Relaxed structures: AuY on amorphous HfO2

The learned potential PET-MAD made the oxide and the electrode by melting and quenching. DFT then relaxed the atoms toward forces of 0.1 eV/Å.

A periodic stack of oxide and electrode (Au24Hf42O84Y24), relaxed in r2SCAN:
174
Lattice="10.5 0 0 0 10.5 0 0 0 26.245" pbc="T T T"
O 8.985 3.499 0.119
Hf 4.136 6.202 0.169
Hf 5.487 0.611 0.388
O 1.467 2.697 0.67
Hf 7.172 7.484 0.927
O 6.958 9.608 0.971
O 0.418 8.154 1.176
O 0.696 5.139 1.414
O 5.879 6.065 1.424
O 9.169 1.145 1.532
O 3.694 4.907 1.765
O 3.479 7.421 1.872
O 4.604 9.982 1.955
Hf 10.389 9.998 2.036
O 6.028 1.641 2.095
O 1.821 0.06 2.327
Hf 2.107 3.81 2.294
O 8.727 6.974 2.269
Hf 0.224 6.635 2.689
O 6.375 7.887 3.002
Hf 3.136 9.153 3.02
Hf 4.787 6.321 3.107
Hf 6.571 10.083 3.054
Hf 9.111 2.356 3.234
O 8.642 9.382 3.169
O 0.594 2.844 3.266
O 3.21 2.42 3.415
O 8.238 4.037 3.556
O 1.052 8.301 3.628
Hf 5.192 2.47 3.736
O 10.298 0.562 3.843
O 1.81 5.324 3.779
O 7.627 1.161 4.037
O 5.067 4.59 4.17
Hf 8.109 7.582 4.245
O 5.053 0.488 4.336
Hf 1.604 1.391 4.412
O 9.754 6.244 4.457
O 4.082 7.702 4.487
O 2.482 10.05 4.856
O 6.994 9.394 5.109
O 7.196 5.944 5.156
Hf 8.844 0.051 5.324
O 9.388 2.589 5.406
Hf 8.848 4.608 5.405
O 9.488 8.612 5.582
Hf 0.984 8.85 5.629
O 5.695 2.588 5.708
Hf 1.883 5.002 5.736
O 1.807 2.895 5.785
O 1.945 7.135 6.104
O 0.358 0.348 6.21
Hf 5.831 0.494 6.233
Hf 5.786 4.722 6.175
Hf 3.997 7.62 6.592
O 0.107 4.837 6.679
O 3.691 5.053 6.655
O 7.735 0.602 6.947
O 4.597 9.504 6.971
O 5.628 6.631 7.102
Y 0.168 2.376 7.226
Au 7.774 4.003 8.259
Y 10.307 5.861 8.738
Au 5.098 2.164 8.892
Y 3.492 4.662 8.966
Y 6.731 6.689 9.003
Y 7.713 0.889 9.121
Au 2.467 7.472 9.067
Y 3.872 10.055 9.065
Au 0.201 0.183 9.445
Au 2.262 2.064 9.523
Au 8.942 8.396 9.896
Au 6.269 9.266 10.637
Y 10.027 2.837 10.82
Y 6.306 3.952 11.205
Au 8.745 5.545 11.234
Au 1.705 5.522 11.296
Y 4.236 7.038 11.326
Y 0.938 8.581 11.537
Au 8.881 0.17 11.797
Au 3.875 9.882 12.093
Y 3.058 2.294 12.385
Y 8.002 7.957 12.903
Y 6.332 0.775 13.045
Au 0.588 3.622 13.335
Au 5.732 6.169 13.611
Au 0.014 6.546 13.643
Au 1.992 10.436 13.988
Au 5.401 3.35 14.158
Y 9.84 1.151 14.343
Y 8.339 4.486 14.319
Y 2.778 5.314 14.269
Y 4.442 8.691 14.739
Au 7.673 9.798 15.277
Y 0.434 8.592 15.709
Au 8.261 6.963 15.865
Y 2.822 1.531 16.303
Y 5.484 5.717 16.441
Au 9.601 2.852 16.613
Au 2.807 7.072 16.635
Y 6.666 2.365 16.788
Au 5.352 10.329 16.782
Au 3.074 4.181 17.228
Y 0.215 5.516 17.284
Au 0.356 0.455 17.4
Y 8.062 8.958 18.196
Au 0.885 8.295 18.645
Y 4.08 8.623 18.768
O 6.072 2.285 19.035
O 8.503 0.277 19.486
Hf 4.538 3.546 19.52
O 0.15 5.288 19.497
O 6.111 9.515 19.703
O 8.006 7.471 19.893
Hf 1.481 3.882 20.085
O 5.064 7.301 20.188
Hf 10.378 0.451 20.273
Hf 6.738 0.849 20.282
O 3.201 5.021 20.252
O 3.151 2.409 20.404
O 0.13 2.44 20.523
Hf 9.797 6.83 20.612
O 1.837 0.008 20.851
O 5.726 4.611 20.887
O 10.095 9.007 21.193
Hf 6.646 8.202 21.269
O 7.575 2.082 21.648
O 8.966 4.517 21.609
Hf 4.304 6.066 21.579
O 5.224 0.991 21.75
Hf 1.624 8.67 21.81
Hf 3.272 0.981 21.928
O 1.295 4.045 22.136
Hf 7.158 3.98 22.123
O 7.308 9.987 22.11
O 2.662 6.993 22.239
O 9.924 0.828 22.291
O 0.209 6.738 22.454
O 8.279 7.572 22.492
Hf 10.036 2.929 22.581
O 3.382 9.539 22.599
O 5.352 7.578 22.784
O 3.731 4.821 23.114
Hf 9.233 9.452 23.085
Hf 6.76 1.118 23.497
Hf 1.726 5.604 23.47
O 0.805 9.251 23.549
O 5.769 2.974 23.56
O 2.796 1.808 23.686
O 7.32 5.239 23.675
O 8.276 2.795 23.873
O 10.195 4.584 23.972
Hf 9.078 6.415 24.039
Hf 4.319 8.668 24.27
O 8.34 0.192 24.422
Hf 4.024 3.385 24.513
O 5.448 10.371 24.593
O 0.279 2.197 24.704
O 9.383 8.275 24.807
O 2.924 7.211 24.978
O 0.529 6.394 25.143
O 2.364 4.466 25.179
Hf 7.237 4.096 25.337
O 2.719 9.736 25.442
Hf 0.968 8.411 25.466
Hf 1.964 1.143 25.567
O 6.9 1.884 25.748
O 5.226 4.569 25.65
Hf 9.1 1.482 25.767
O 5.416 7.684 25.765
Hf 0.383 4.196 25.888
O 8.028 6.047 25.873
O 3.902 1.825 26.034
O 0.248 10.475 26.165

A periodic stack of oxide and electrode (Au24Hf42O84Y24), relaxed in r2SCAN:
174
Lattice="10.5 0 0 0 10.5 0 0 0 25.1584" pbc="T T T"
Hf 7.732 6.264 0.027
O 6.421 8.964 0.094
O 0.881 0.561 0.183
O 4.782 0.846 0.237
Hf 7.684 10.467 0.2
O 9.543 7.661 0.352
O 7.482 1.943 0.598
O 1.233 5.489 0.998
Hf 2.657 7.083 0.96
O 3.802 8.803 0.988
O 5.119 3.095 1.388
O 7.613 4.838 1.703
O 7.294 7.301 1.698
O 8.982 10.065 1.652
O 2.749 0.942 1.846
O 10.193 3.22 1.755
O 4.414 6.376 1.782
Hf 5.533 8.392 1.938
Hf 0.704 1.343 2.053
Hf 10.091 8.318 2.212
O 6.415 10.284 2.218
Hf 4.712 1.16 2.354
Hf 8.196 3.063 2.451
O 1.601 7.831 2.506
Hf 4.574 4.551 2.63
O 9.788 6.361 2.791
Hf 0.515 4.739 2.911
O 0.608 10.096 3.03
O 2.64 4.699 3.16
O 9.393 1.509 3.422
Hf 7.71 6.237 3.374
O 4.19 9.628 3.443
O 6.807 1.929 3.595
Hf 8.044 10.493 3.622
O 8.704 8.51 3.741
O 1.234 2.523 3.829
O 4.136 2.575 3.763
O 6.06 7.73 3.827
O 8.894 4.277 3.943
O 5.979 5.025 3.95
Hf 2.195 9.227 4.069
Hf 2.71 3.55 5.026
O 0.848 4.961 5.053
O 0.701 8.097 5.068
O 6.692 10.276 5.172
Hf 0.191 1.374 5.255
Hf 5.516 1.543 5.33
O 8.224 6.523 5.307
O 3.199 7.989 5.338
Hf 5.149 8.794 5.282
O 1.764 0.141 5.423
O 9.278 10.375 5.43
Hf 9.323 8.177 5.806
O 4.324 0.113 5.997
O 4.648 3.319 6.043
Hf 9.248 4.794 6.042
O 3.331 5.297 5.983
Hf 5.566 5.278 6.035
Hf 1.794 6.642 6.161
O 9.606 2.689 6.348
O 5.447 7.232 6.519
O 7.307 4.474 6.634
O 1.971 2.575 6.674
O 10.22 6.552 6.793
Y 8.155 0.723 7.245
Y 2.704 0.43 7.516
Y 3.638 3.877 8.132
Au 7.989 8.527 8.304
Y 0.23 2.872 8.427
Au 5.607 1.494 8.488
Y 5.161 7.478 8.723
Au 0.024 10.457 8.792
Y 7.106 4.53 8.88
Au 2.39 6.373 8.931
Y 10.012 6.509 9
Au 8.06 2.089 9.939
Au 2.25 1.699 10.318
Au 4.183 10.036 10.269
Y 1.763 8.72 10.563
Y 6.953 10.094 10.655
Au 7.243 6.93 10.768
Au 9.497 4.242 10.933
Au 4.842 5.192 11.033
Au 9.401 8.831 11.037
Y 5.029 2.403 11.216
Y 1.874 4.583 11.301
Y 10.074 1.225 11.799
Y 4.929 7.805 12.425
Au 9.86 6.518 12.462
Y 7.417 4.848 13.038
Au 7.441 1.847 13.078
Au 2.224 6.973 13.132
Au 0.571 9.158 13.216
Y 2.722 0.648 13.266
Au 5.532 10.422 13.525
Au 1.033 3.023 13.792
Y 8.14 8.859 13.995
Y 3.846 4.71 14.054
Au 6.021 6.711 14.863
Y 0.201 5.663 15.092
Y 9.138 1.917 15.603
Y 3.384 8.159 15.593
Au 0.908 10.441 15.571
Au 3.809 0.53 16.004
Y 5.927 2.409 16.035
Au 8.106 4.44 16.338
Au 8.567 7.212 16.291
Y 1.859 2.573 16.509
Au 2.987 5.351 16.595
Au 5.936 9.236 16.602
Y 9.598 9.553 17.603
Y 5.99 6.188 17.696
O 9.531 1.462 17.926
O 5.592 2.204 18.469
O 2 1.896 18.589
Hf 7.61 1.374 18.742
Hf 3.853 1.144 18.757
O 7.762 9.83 18.805
Hf 8.725 4.711 18.943
O 5.214 4.8 19.274
O 4.969 7.418 19.252
O 0.541 10.035 19.304
O 7.613 6.312 19.398
O 2.373 5.182 19.536
Hf 5.884 9.182 19.495
Hf 0.27 1.689 19.645
O 10.476 3.816 19.562
O 4.108 9.975 19.666
O 7.646 3.282 19.845
O 10.196 6.92 19.897
Hf 3.953 6.058 20.296
Hf 5.63 3.22 20.401
O 6.419 0.876 20.469
O 9.065 1.028 20.496
O 3.885 2.14 20.649
Hf 0.562 8.628 20.638
Hf 0.811 5.38 20.68
O 2.169 7.338 20.957
Hf 8.117 6.961 21.248
O 6.594 8.467 21.334
O 1.103 1.876 21.533
O 9.222 5.162 21.488
O 4.287 4.422 21.6
O 9.316 8.624 21.62
Hf 7.726 0.965 21.989
O 6.722 5.462 22.032
O 4.422 7.013 22.21
Hf 2.854 2.807 22.265
O 1.694 4.529 22.291
O 6.541 2.65 22.458
O 1.102 9.368 22.483
Hf 8.132 4.103 22.824
O 9.081 2.305 22.879
O 0.581 6.761 23.023
Hf 2.575 7.781 22.955
Hf 4.984 5.318 23.343
Hf 5.842 8.544 23.303
O 6.653 0.028 23.406
Hf 0.392 1.306 23.439
O 8.1 7.436 23.418
O 2.604 1.16 23.48
O 3.947 9.214 23.506
Hf 9.985 8.406 23.649
O 4.137 3.444 23.885
O 9.247 10.371 23.885
O 0.888 3.056 24.188
Hf 0.811 5.015 24.216
O 2.983 6.136 24.229
O 9.244 5.001 24.307
O 6.655 4.4 24.389
O 5.833 6.784 24.449
Hf 5.721 2.488 24.649
O 1.692 8.474 24.808
Hf 2.897 10.379 25.036

A periodic stack of oxide and electrode (Au24Hf42O84Y24), relaxed in r2SCAN:
174
Lattice="10.5 0 0 0 10.5 0 0 0 25.4546" pbc="T T T"
Hf 3.227 10.325 0.056
O 1.494 0.957 0.175
Hf 4.733 3.612 0.305
Hf 1.342 4.595 0.445
O 0.012 6.247 0.377
O 6.214 0.775 0.602
Hf 6.597 9.248 0.631
O 2.478 6.362 1.06
O 7.969 5.217 1.233
Hf 1.035 7.983 1.192
O 7.943 7.765 1.282
O 10.259 9.598 1.325
O 5.144 5.503 1.376
Hf 10.406 1.246 1.483
O 0.044 3.522 1.493
O 8.312 2.11 1.585
O 2.94 3.754 1.642
O 2.672 9.031 1.605
O 3.834 0.562 1.901
O 5.285 2.771 2.032
O 5.434 8.273 2.107
Hf 6.675 6.563 2.457
O 7.488 10.045 2.492
Hf 6.612 1.348 2.669
O 1.424 1.521 2.726
Hf 8.838 3.928 2.654
Hf 3.501 5.691 2.787
Hf 3.37 2.186 3.06
O 0.352 7.784 3.069
Hf 9.233 9.161 3.104
Hf 3.936 9.352 3.212
O 9.893 5.28 3.641
O 2.981 7.439 3.649
O 7.465 5.155 3.731
O 7.989 7.667 3.947
O 5.13 0.596 3.962
O 7.41 2.729 4.03
O 2.229 4.796 4.028
O 5.15 6.055 3.993
O 10.074 2.711 4.32
O 2.253 9.821 4.406
O 4.468 3.278 4.45
Hf 0.729 0.813 4.569
O 2.445 1.953 4.941
Hf 1.409 7.962 4.887
O 5.032 8.73 4.904
Hf 6.078 4.298 4.969
O 10.228 9.397 5.038
Hf 0.599 4.42 5.099
Hf 8.669 6.228 5.19
O 7.636 0.438 5.643
O 0.192 6.487 5.674
Hf 8.486 2.423 5.924
Hf 5.738 10.37 5.871
O 9.121 4.365 6.031
Hf 4.738 7.031 5.959
O 6.79 6.013 6.15
O 10.258 1.287 6.449
Hf 3.508 3.031 6.35
O 4.515 4.898 6.432
O 2.813 7.531 6.408
O 6.704 3.283 6.567
O 4.596 1.258 6.734
O 1.571 3.619 6.745
Y 9.175 9.902 7.007
Y 6.197 4.89 8.185
Au 5.627 8.508 8.18
Y 0.721 2.329 8.361
Y 2.688 8.143 8.544
Y 5.064 0.908 8.928
Au 7.997 1.377 8.934
Au 8.998 4.123 8.967
Au 3.625 3.384 9.201
Au 0.017 9.025 9.403
Au 2.807 5.676 10.284
Y 7.739 9.139 10.276
Y 10.496 6.178 10.418
Au 7.518 6.072 10.665
Au 3.453 9.909 10.909
Au 0.823 3.26 11.343
Y 4.888 7.32 11.262
Y 8.273 2.985 11.433
Y 0.628 0.235 11.606
Au 5.442 4.255 11.627
Au 6.117 0.765 11.809
Y 3.508 2.102 11.84
Au 2.093 8.076 12.598
Au 9.722 5.148 13.089
Au 6.641 8.648 13.17
Au 8.673 0.502 13.323
Y 2.401 5.114 13.272
Y 9.539 8.191 13.308
Y 6.885 5.758 13.697
Y 6.255 2.17 14.4
Y 0.139 2.471 14.368
Au 4.292 7.043 14.432
Y 3.934 9.971 14.438
Au 1.006 10.103 14.648
Au 3.338 2.516 14.76
Au 0.927 6.975 15.005
Au 7.125 10.041 15.606
Au 1.524 4.327 16.335
Au 7.301 4.337 16.356
Y 4.41 4.614 16.615
Y 6.112 7.601 16.787
Au 9.431 2.466 16.96
Y 9.693 5.887 16.995
Y 9.712 9.978 17.039
Y 2.644 7.574 17.139
Y 1.999 1.499 17.247
Au 4.475 10.148 17.488
Y 6.817 1.225 18.013
O 0.919 6.792 18.568
O 4.826 4.52 18.713
O 0.813 0.048 18.804
O 6.622 6.82 18.832
O 9.351 8.667 18.969
O 9.535 4.952 19.079
O 1.599 2.804 19.227
Hf 1.094 4.808 19.313
Hf 7.52 4.973 19.488
O 3.006 8.028 19.508
O 6.754 2.892 19.566
Hf 0.834 8.546 19.611
Hf 4.438 6.442 19.673
O 7.541 0.282 19.922
Hf 7.512 8.549 19.875
Hf 4.053 9.745 20.223
Hf 4.786 3.312 20.309
Hf 1.182 1.315 20.443
O 2.904 5.173 20.447
O 3.772 1.458 20.532
O 8.252 6.686 20.723
O 5.367 8.152 20.682
O 5.784 5.16 20.895
O 1.994 9.858 20.995
O 9.912 1.686 21.125
Hf 7.885 1.869 21.162
O 0.494 4.841 21.426
O 0.372 7.724 21.373
O 8.096 4.086 21.475
O 7.482 8.927 21.912
O 6.009 2.51 21.978
Hf 9.52 6.102 22.053
O 4.961 10.282 22.133
O 1.94 2.251 22.213
O 4.047 3.69 22.303
Hf 2.188 4.484 22.574
Hf 4.029 1.522 22.696
O 3.55 8.075 22.719
Hf 6.431 4.541 22.763
Hf 5.606 8.409 22.832
Hf 1.603 8.677 22.808
O 7.9 0.98 23.014
O 0.087 10.166 23.134
O 1.898 6.35 23.339
Hf 8.69 9.462 23.419
O 2.618 0.145 23.488
O 5.305 6.324 23.467
O 8.134 5.48 23.564
O 9.668 7.593 23.623
Hf 0.85 1.48 23.82
O 1.056 3.654 24.153
O 7.165 8.138 24.334
Hf 3.511 6.826 24.481
O 6.438 3.422 24.584
O 4.054 1.892 24.728
O 3.348 4.765 24.664
O 1.995 8.502 24.813
O 9.701 1.861 24.893
O 4.79 8.985 24.877
Hf 7.706 1.686 24.961
Hf 8.594 6.554 25.211
O 8.261 10.199 25.202

A periodic stack of oxide and electrode (Au24Hf42O84Y24), relaxed in r2SCAN:
174
Lattice="10.5 0 0 0 10.5 0 0 0 25.883" pbc="T T T"
O 8.952 8.797 0.11
O 4.645 0.846 0.16
Hf 5.615 4.832 0.23
Hf 3.1 2.287 0.398
Hf 3.509 7.584 0.526
Hf 7.357 7.507 0.665
O 1.185 1.652 0.783
O 7.146 0.224 1.026
O 9.137 3.372 1.214
O 9.291 6.516 1.197
O 1.755 6.709 1.211
O 5.447 8.262 1.17
O 0.552 9.787 1.547
O 4.215 5.962 1.6
O 3.159 9.293 1.557
Hf 7.322 2.32 1.768
O 6.897 5.807 1.796
Hf 5.101 10.237 1.818
O 2.804 3.606 1.95
O 5.574 3.628 1.98
Hf 9.07 9.864 1.969
O 3.41 1.208 2.406
Hf 9.098 5.02 2.523
O 7.779 8.395 2.536
Hf 2.404 5.431 2.804
O 8.699 1.066 2.914
Hf 1.929 10.446 2.891
O 5.911 1.372 3.054
O 0.433 4.483 3.118
O 7.911 3.536 3.32
Hf 5.414 5.648 3.328
Hf 4.225 2.957 3.456
O 4.911 9.618 3.761
O 9.841 9.244 3.855
O 0.761 1.247 3.956
O 3.619 6.489 4.202
O 8.445 5.821 4.34
O 1.144 6.761 4.43
Hf 7.839 7.877 4.496
O 2.316 9.283 4.521
Hf 0.789 3.126 4.696
O 2.671 4.067 4.705
O 5.654 4.147 4.698
O 5.975 7.243 4.715
Hf 9.129 0.687 4.923
Hf 5.794 0.485 5.045
O 7.552 9.821 5.026
O 4.225 1.741 5.168
Hf 4.197 8.276 5.154
Hf 7.536 3.715 5.277
Hf 0.583 8.501 5.307
O 7.303 1.771 5.48
O 9.607 2.585 5.667
Hf 2.239 5.833 5.95
O 0.434 4.728 6.073
O 9.029 7.787 6.152
O 10.216 10.196 6.309
O 5.101 9.616 6.426
O 3.301 7.416 6.739
Hf 9.569 5.936 6.872
Y 3.506 2.581 7.024
O 7.953 4.705 6.972
O 0.805 7.29 6.986
Y 0.191 2.574 7.972
Y 9.401 9.248 8.15
Y 5.479 9.761 8.612
Au 2.178 0.399 8.727
Y 2.127 7.73 8.776
Au 5.651 2.106 8.918
Au 2.614 4.766 8.87
Y 7.605 4.268 9.207
Au 7.258 7.307 9.2
Au 10.288 5.204 9.329
Au 8.175 0.936 9.632
Y 3.282 2.36 10.679
Y 4.736 6.166 10.655
Au 10.148 7.723 10.706
Au 3.784 8.991 10.899
Au 0.031 2.881 10.986
Y 0.588 10.396 11.22
Au 5.837 3.544 11.515
Y 7.582 8.947 11.525
Au 8.659 5.434 11.827
Y 1.23 5.457 11.969
Au 5.755 0.573 12.427
Y 8.206 2.224 12.575
Au 2.997 0.335 13.03
Au 1.664 8.157 13.113
Au 3.717 4.897 13.318
Y 1.173 2.396 13.761
Y 6.61 5.305 13.815
Au 9.751 0.041 13.95
Y 4.38 8.161 13.934
Y 9.582 7.542 14.095
Au 9.688 4.508 14.424
Y 4.416 2.389 14.712
Y 7.051 10.45 15.081
Y 1.892 5.553 15.539
Au 7.144 3.07 15.649
Au 7.082 7.521 15.696
Y 1.49 9.625 15.819
Au 4.688 5.89 16.034
Au 4.323 10.132 16.194
Y 9.666 1.861 16.395
Au 2.079 1.877 16.633
Au 9.182 9.178 16.724
Y 8.693 5.34 17.1
Au 0.713 4.03 17.789
Y 5.381 7.991 18.09
Y 5.575 4.252 18.223
O 9.034 1.599 18.451
O 0.62 8.836 19.114
Hf 10.314 0.106 19.189
O 7.819 4.478 19.198
O 3.81 4.202 19.556
O 5.907 2.575 19.702
O 3.756 7.912 19.661
Hf 7.928 2.497 19.818
O 5.791 6.07 19.761
O 6.083 9.279 19.893
O 1.785 5.947 20.314
Hf 0.228 7.32 20.275
O 3.716 0.749 20.378
O 8.608 7.702 20.39
O 8.638 0.131 20.464
Hf 3.824 6.003 20.546
Hf 0.825 4.099 20.603
Hf 7.628 5.906 20.815
Hf 4.284 9.446 20.842
Hf 4.215 2.672 20.857
O 9.715 2.858 20.878
O 0.609 0.539 21.076
O 9.739 5.549 21.079
O 2.147 2.706 21.176
Hf 7.457 9.141 21.35
O 7.484 2.002 21.849
O 0.842 8.07 21.919
O 4.037 4.511 22.134
O 6.799 7.267 22.131
Hf 9.429 1.185 22.163
O 3.897 7.222 22.286
Hf 2.083 1.088 22.424
O 7.647 4.72 22.492
O 5.591 9.526 22.477
O 2.965 9.793 22.477
O 1.056 4.542 22.658
O 4.114 1.754 22.8
O 8.51 10.017 22.988
Hf 9.672 5.073 23.208
Hf 2.235 8.01 23.271
O 0.402 1.04 23.61
Hf 7.107 2.95 23.625
Hf 5.574 7.4 23.741
O 9.149 2.961 23.812
Hf 2.934 4.654 23.891
O 9.626 6.893 23.866
Hf 4.592 0.164 24.061
O 6.454 1.076 24.171
O 1.938 6.347 24.397
O 2.619 0.684 24.64
O 3.967 8.624 24.596
O 4.363 6.064 24.83
O 6.603 8.759 24.835
O 1.821 3.3 24.918
O 1.191 8.646 24.942
Hf 7.853 10.296 24.895
O 6.796 6.213 25.058
O 4.256 3.598 25.176
O 10.295 4.887 25.207
Hf 0.835 0.032 25.465
Hf 10.336 2.912 25.576
Hf 0.134 6.881 25.605
O 9.435 0.866 25.725
O 6.947 3.302 25.66

A periodic stack of oxide and electrode (Au24Hf42O84Y24), relaxed in r2SCAN:
174
Lattice="10.5 0 0 0 10.5 0 0 0 26.5779" pbc="T T T"
Hf 4 0.052 0.014
O 4.818 6.749 0.098
Hf 1.13 1.619 0.245
O 7.371 5.72 0.235
Hf 6.661 7.741 0.238
Hf 5.484 4.779 0.301
Hf 7.58 1.725 0.535
Hf 10.455 8.294 0.723
O 9.639 1.753 0.849
O 5.754 2.762 0.855
O 1.973 10.408 1.011
O 9.403 4.548 1.143
O 6.751 0.213 1.608
O 1.784 5.349 1.833
O 4.312 9.509 1.75
O 1.547 7.871 1.891
O 9.587 9.594 1.867
O 1.342 2.493 2.176
Hf 8.005 5.572 2.241
O 7.204 7.564 2.16
O 7.794 2.946 2.301
O 5.967 4.957 2.312
O 9.695 7.005 2.36
Hf 9.837 3.019 2.539
Hf 2.545 9.356 2.787
O 4.263 1.489 2.878
Hf 5.809 3.018 3.007
Hf 5.633 10.358 3.249
Hf 0.907 6.184 3.339
Hf 8.632 8.634 3.317
O 9.455 4.804 3.608
Hf 2.564 2.392 3.797
O 1.777 0.387 3.862
O 9.49 1.779 4.103
O 6.53 1.472 4.199
O 1.611 4.322 4.227
O 4.111 9.303 4.224
O 4.292 3.465 4.407
O 1.984 7.695 4.426
O 7.043 9.34 4.413
O 8.18 7.032 4.683
O 10.122 9.101 4.673
O 7.076 4.116 4.766
O 4.78 6.194 5.139
Hf 0.214 0.546 5.25
O 1.519 2.192 5.623
Hf 7.82 2.21 5.562
Hf 8.545 5.266 5.603
O 0.152 6.024 5.572
Hf 3.873 7.819 5.569
Hf 1.057 4.132 6.144
Hf 4.958 4.442 6.065
O 9.495 3.582 6.176
Hf 7.276 8.133 6.249
Hf 0.609 7.978 6.301
O 8.958 0.814 6.433
O 6.177 2.656 6.736
O 5.343 8.643 6.736
O 3.001 4.577 6.805
O 0.771 9.941 6.875
O 2.509 7.547 7.021
O 9.177 8.112 7.152
Au 6.596 5.863 7.861
Y 9.343 10.165 8.203
Y 2.769 5.999 8.601
Y 6.169 2.489 8.857
Y 5.58 8.823 8.943
Au 8.798 3.918 9.237
Y 8.945 6.814 9.218
Au 3.398 3.08 9.784
Au 0.887 8.027 10.068
Y 2.135 0.199 10.246
Au 9.996 1.421 10.354
Au 7.248 0.289 10.453
Y 5.639 5.546 10.719
Au 3.682 7.893 10.867
Y 0.807 3.963 11.048
Au 7.14 7.878 11.384
Y 7.99 3.131 11.912
Y 9.505 9.437 12.034
Au 9.476 6.046 12.23
Au 3.212 5.12 12.297
Y 4.3 2.458 12.383
Au 2.93 10.193 12.886
Y 1.602 7.349 12.999
Y 5.925 10.006 13.003
Au 10.276 1.779 13.145
Au 4.583 7.511 13.658
Y 7.329 6.711 14.242
Au 6.505 3.896 14.306
Au 2.216 2.329 14.514
Y 10.415 4.304 14.689
Au 8.603 9.304 14.934
Y 0.873 10.248 15.082
Au 4.958 1.542 15.163
Y 3.658 4.822 15.225
Y 7.976 1.566 15.277
Au 2.507 7.477 15.86
Y 4.758 9.357 16.407
Au 5.333 6.603 16.676
Y 7.456 4.658 17.165
Y 0.024 7.084 17.191
Au 9.851 2.704 17.266
Au 7.751 8.042 17.358
Y 2.765 1.874 17.465
Au 1.528 4.412 17.505
Au 6.118 1.078 17.718
Au 1.867 9.557 17.656
Y 9.269 10.482 18.387
Y 3.217 6.533 18.941
O 7.112 5.267 19.192
O 0.636 6.518 19.318
O 2.936 1.714 19.655
Hf 7.061 7.289 19.959
O 4.987 7.156 20.081
O 8.168 0.478 20.235
Hf 0.594 4.543 20.258
Hf 2.176 10.446 20.308
Hf 6.152 0.58 20.428
O 2.459 8.338 20.439
O 9.286 3.936 20.543
O 0.109 9.855 20.464
O 5.723 2.699 20.563
Hf 7.339 4.065 20.77
O 8.882 7.919 20.838
O 4.222 10.294 20.833
Hf 0.41 7.778 20.901
O 6.47 9.05 20.947
Hf 3.65 3.069 20.957
O 3.205 5.035 20.982
O 1.437 3.071 21.344
Hf 4.38 8.415 21.536
O 7.013 5.906 21.614
Hf 8.838 9.931 21.817
O 0.851 5.987 21.885
O 1.819 0.384 22.326
O 7.02 0.804 22.569
O 9.682 1.099 22.734
O 3.9 2.43 22.762
O 7.277 3.649 22.794
O 0.025 8.588 22.86
Hf 2.599 5.743 22.964
O 2.748 8.033 22.975
Hf 0.941 2.229 23.143
O 4.617 6.308 23.053
O 5.071 9.025 23.318
O 8.063 9.041 23.541
Hf 6.606 5.546 23.567
Hf 8.246 2.208 23.797
O 2.279 3.955 23.896
Hf 1.592 9.572 23.917
O 9.94 3.339 23.953
O 8.618 5.867 24.183
Hf 6.409 10.194 24.211
Hf 9.323 7.763 24.445
O 6.393 7.154 24.741
O 1.157 1.003 24.783
Hf 4.027 2.884 24.752
O 5.541 4.258 24.796
Hf 4.318 7.663 24.757
O 2.665 6.426 24.935
O 5.089 1.119 24.983
O 7.826 0.762 25.259
O 3.112 9.335 25.288
O 0.337 8.915 25.38
O 7.93 3.234 25.618
Hf 9.433 4.584 25.686
O 5.606 9.265 25.934
O 0.079 6.353 25.976
O 0.786 3.644 26.176
O 3.092 1.842 26.285
O 8.551 8.176 26.25
O 3.608 4.248 26.42
Hf 1.903 5.257 26.474
